Relaxed surfaces of SiBaAg2Te4 (I-42m)

Miller indices refer to the conventional cell with roughly a = 7.4 Å, c = 9.0 Å. A slab's termination, or an adsorbate's site, needn't be the most stable one. Unless it was free, the lattice is the bulk crystal's, which may come from another functional.

A (001) slab (6 Ag, 3 Ba, 3 Si and 12 Te atoms), relaxed in r2SCAN+rVV10:
24
Lattice="7.5742 0 0 0 7.5742 0 0 0 29.0152" pbc="T T F"
Te 6.145 1.573 8.6
Te 1.43 6.001 8.6
Ag 0 3.787 9.113
Si 0 0 9.94
Ba 3.787 3.787 10.238
Te 1.467 1.429 11.449
Te 6.107 6.145 11.449
Ag 0 3.787 12.077
Ag 3.787 0 12.373
Te 5.273 2.316 13.118
Te 2.301 5.258 13.118
Ba 0 0 14.508
Si 3.787 3.787 14.508
Te 2.301 2.316 15.897
Te 5.273 5.258 15.897
Ag 3.787 0 16.642
Ag 0 3.787 16.938
Te 6.107 1.429 17.567
Te 1.467 6.145 17.567
Ba 3.787 3.787 18.777
Si 0 0 19.075
Ag 0 3.787 19.902
Te 1.43 1.573 20.415
Te 6.145 6.001 20.415

A (101) slab (12 Ag, 6 Ba, 6 Si and 24 Te atoms), relaxed in r2SCAN+rVV10 with the first 22 atoms held:
48
Lattice="6.9346 0 0 1.3381 12.6899 0 0 0 33.0303" pbc="T T F"
Te 2.053 4.939 12.803
Te 6.19 11.284 12.803
Ba 5.474 5.473 13.643
Ba 2.676 11.818 13.643
Te 6.367 2.127 14.484
Te 3.568 8.472 14.484
Ag 2.007 3.212 15.079
Ag 6.144 9.557 15.079
Te 2.975 0.825 16.315
Te 7.112 7.17 16.315
Si 5.474 0.952 16.515
Si 2.676 7.297 16.515
Te 3.568 4.959 16.716
Te 7.705 11.304 16.716
Ag 6.144 5.036 17.951
Ag 3.345 11.381 17.951
Te 6.19 2.242 18.547
Te 3.392 8.587 18.547
Ba 2.676 2.776 19.387
Ba 6.813 9.121 19.387
Te 0.77 5.775 20.227
Te 4.906 12.12 20.227
Ba 4.128 1.849 8.424
Te 2.208 4.789 8.694
Te 6.215 11.242 8.692
Ag 1.375 12.237 10.125
Ag 3.839 6.416 10.239
Te 2.869 9.798 10.513
Te 5.739 3.637 10.681
Si 1.329 3.661 10.738
Si 5.367 10.01 10.737
Te 6.231 7.655 10.834
Te 2.046 1.239 10.934
Ag 5.25 1.217 11.967
Ag 1.989 7.694 12.124
Ag 5.776 0.909 21.019
Te 1.52 10.717 22.062
Si 4.042 10.796 22.246
Te 4.375 4.165 22.27
Si 6.851 4.655 22.307
Te 4.839 8.447 22.307
Te 0.874 2.278 22.362
Ag 2.851 6.534 22.54
Ag 3.678 1.645 22.99
Ag 7.556 8.303 23.027
Te 0.772 5.878 24.314
Te 4.637 12.034 24.435
Ba 6.718 0.107 24.569

A (101) slab (16 Ag, 8 Ba, 8 Si and 32 Te atoms), relaxed in r2SCAN+rVV10 with the first 22 atoms held:
64
Lattice="6.9346 0 0 1.3381 12.6899 0 0 0 38.7738" pbc="T T F"
Te 2.975 0.825 16.315
Te 7.112 7.17 16.315
Si 5.474 0.952 16.515
Si 2.676 7.297 16.515
Te 3.568 4.959 16.716
Te 7.705 11.304 16.716
Ag 6.144 5.036 17.951
Ag 3.345 11.381 17.951
Te 6.19 2.242 18.547
Te 3.392 8.587 18.547
Ba 2.676 2.776 19.387
Ba 6.813 9.121 19.387
Te 0.77 5.775 20.227
Te 4.906 12.12 20.227
Ag 6.144 0.516 20.823
Ag 3.345 6.861 20.823
Te 4.313 4.473 22.058
Te 1.515 10.818 22.058
Si 6.813 4.6 22.259
Si 4.014 10.945 22.259
Te 0.77 2.262 22.459
Te 4.906 8.607 22.459
Ba 4.069 1.816 8.469
Te 2.075 4.707 8.625
Te 6.116 11.189 8.627
Ag 8.178 12.198 10.102
Ag 3.846 6.148 10.213
Te 2.762 9.794 10.537
Si 1.243 3.604 10.702
Si 5.261 9.98 10.675
Te 5.652 3.615 10.755
Te 6.107 7.617 10.774
Te 1.919 1.177 10.924
Ag 1.88 7.551 11.885
Ag 5.292 1.171 12.034
Te 2.074 4.889 12.725
Te 6.115 11.248 12.731
Ba 5.504 5.556 13.683
Ba 2.641 11.724 13.688
Te 3.524 8.411 14.435
Te 6.384 2.151 14.514
Ag 6.012 9.586 15.145
Ag 1.943 3.265 15.164
Ag 7.666 8.458 23.412
Ag 3.339 2.425 23.822
Te 7.473 5.845 24.33
Te 4.757 12.274 24.251
Ba 3.95 6.347 25.031
Ba 6.878 0.134 25.068
Te 4.957 3.064 26.063
Te 2.109 9.352 26.115
Ag 4.305 10.89 26.688
Te 5.674 7.869 27.795
Te 2.083 5.641 28.035
Te 6.39 12.174 28.024
Te 1.613 1.35 28.063
Si 4.087 1.851 28.091
Si 1.244 7.979 28.086
Ag 7.106 3.735 28.536
Ag 2.213 11.467 28.652
Ag 4.799 5.448 28.753
Te 4.924 3.051 30.12
Ba 5.219 10.024 30.237
Te 1.788 9.24 30.264

A (323) slab (14 Ag, 7 Ba, 7 Si and 28 Te atoms), relaxed in r2SCAN+rVV10 with the first 22 atoms held:
56
Lattice="11.6184 0 0 0.8715 12.7305 0 0 0 27.3328" pbc="T T F"
Te 10.852 9.778 11.45
Te 10.641 1.185 11.658
Ba 8.278 12.223 11.744
Te 8.723 6.325 11.756
Te 1.153 6.144 12.114
Ag 9.077 3.521 12.171
Si 10.747 7.548 12.599
Ag 0.799 11.576 13.026
Te 4.172 0.427 13.158
Te 4.832 4.565 13.367
Ba 1.597 2.873 13.453
Te 2.914 9.705 13.464
Te 6.962 9.524 13.822
Ag 3.268 6.9 13.88
Si 4.938 10.928 14.307
Ag 5.736 2.225 14.734
Te 9.981 3.807 14.867
Te 10.641 7.945 15.075
Te 7.851 0.354 15.173
Ba 7.407 6.252 15.161
Te 0.281 0.173 15.531
Ag 9.077 10.28 15.589
Te 10.889 3.073 8.028
Te 11.472 7.217 7.982
Te 9.604 12.261 8.278
Ba 8.52 5.529 8.483
Ag 10.562 9.684 8.64
Te 1.998 12.13 8.7
Ag 6.053 0.416 9.019
Si 10.742 0.828 9.145
Ag 0.55 4.963 9.622
Te 5.716 10.704 9.576
Te 5.139 6.492 9.672
Ba 2.4 8.845 9.936
Te 2.836 3.045 10.036
Ag 3.374 0.269 10.179
Te 6.904 2.814 10.249
Si 4.894 4.255 10.855
Ag 6.361 8.45 11.256
Si 9.897 1.586 16.04
Ag 3.283 1.216 16.16
Te 4.1 7.133 16.53
Ba 1.618 9.564 16.72
Te 2.217 3.63 16.827
Te 4.88 11.324 16.845
Te 5.946 3.573 17.218
Ag 6.204 8.853 17.175
Ag 11.28 4.482 17.554
Ag 8.448 4.408 18.103
Si 3.95 5.031 18.137
Ba 6.732 0.459 18.263
Te 10.182 10.588 18.369
Te 9.881 2.051 18.53
Si 10.019 8.171 18.625
Te 7.815 7.121 18.671
Te 12.011 6.855 18.867

A (213) slab (10 Ag, 5 Ba, 5 Si and 20 Te atoms), relaxed in r2SCAN+rVV10 with the first 15 atoms held:
40
Lattice="6.9346 0 0 -2.7982 16.4235 0 0 0 26.7224" pbc="T T F"
Te 0.177 2.77 11.379
Si 2.676 2.819 11.611
Te 3.392 13.797 11.746
Ag 6.144 0.199 12.166
Te 0.77 10.575 12.338
Ba -0.122 14.003 12.72
Te 0.77 6.503 13.2
Ag 3.345 11.383 13.275
Te 4.313 8.714 13.598
Si -0.122 8.763 13.83
Te 3.392 3.318 13.965
Ag 3.345 6.144 14.385
Te 0.77 0.096 14.557
Ba -0.122 3.524 14.939
Te -2.028 12.447 15.419
Te 3.463 15.179 7.932
Ba 5.431 1.914 8.649
Te 3.525 11.052 8.667
Te 0.134 13.057 9.242
Si 2.629 13.253 9.38
Te -0.543 7.747 9.521
Ag -1.256 15.483 9.492
Ag -0.976 10.484 9.843
Te 3.463 4.496 9.923
Ba 2.862 8.11 10.364
Ag 5.997 5.38 10.835
Te 3.432 0.501 10.952
Ag 1.012 11.686 15.034
Te 1.493 14.224 16.004
Si 3.95 14.727 16.086
Ag 1.138 6.427 16.159
Te 0.378 9.153 16.343
Ba 3.806 9.546 16.766
Te 4.846 6.037 16.886
Ag -0.038 16.386 16.895
Si 3.586 3.998 17.39
Te 4.697 1.861 17.518
Ag 0.649 1.652 17.911
Te 1.29 4.35 18.147
Te -2.215 15.381 18.394

A (314) slab (14 Ag, 7 Ba, 7 Si and 28 Te atoms), relaxed in r2SCAN+rVV10 with the first 21 atoms held:
56
Lattice="6.9346 0 0 1.3381 22.4776 0 0 0 26.7418" pbc="T T F"
Te 4.313 20.391 11.32
Te 3.568 5.775 11.504
Ba 2.676 9.224 11.546
Si 6.813 20.463 11.546
Te 3.392 15.057 12.219
Ag 6.144 6.672 12.357
Ag 3.345 17.911 12.357
Te 3.568 1.808 12.764
Te 7.112 4.048 12.941
Te 0.77 11.909 13.125
Si 2.676 4.119 13.167
Ba 6.813 15.358 13.167
Te 7.528 21.191 13.84
Ag 6.144 1.567 13.978
Ag 3.345 12.806 13.978
Te 0.77 7.942 14.385
Te 4.313 10.182 14.562
Te 4.906 18.043 14.746
Si 6.813 10.254 14.789
Ba 4.014 21.493 14.789
Te 3.392 4.848 15.461
Te 6.619 5.719 7.874
Te 3.062 7.885 8.225
Te 3.526 16.034 8.27
Te 2.209 2.444 8.656
Ba 2.653 19.26 8.68
Si 5.332 7.513 8.836
Ag 2.068 5.158 9.178
Te 3.529 11.984 9.56
Te 7.115 14.21 9.659
Te 7.672 21.961 9.741
Ba 5.513 2.987 9.771
Ag 5.682 16.625 9.801
Si 2.663 14.292 9.915
Ag 1.989 0.503 10.533
Te 6.233 8.941 10.656
Ag 5.827 12.14 11.031
Te 7.585 18.1 11.138
Ag 3.91 2.086 15.726
Ag 3.092 7.795 16.067
Ba 6.713 5.087 16.234
Te 4.717 14.068 16.156
Te 1.493 16.22 16.184
Te 0.775 1.703 16.445
Ag 7.454 13.744 16.497
Si 3.967 16.48 16.491
Te 0.743 11.066 17.116
Ag 7.018 8.33 17.158
Ag 6.875 18.251 17.236
Si 7.763 22.27 17.246
Te 1.915 20.159 17.613
Ba 4.233 10.884 17.806
Te 4.117 0.242 17.899
Ag 4.776 20.024 18.003
Te 4.729 7.48 18.28
Te 4.69 17.368 18.733
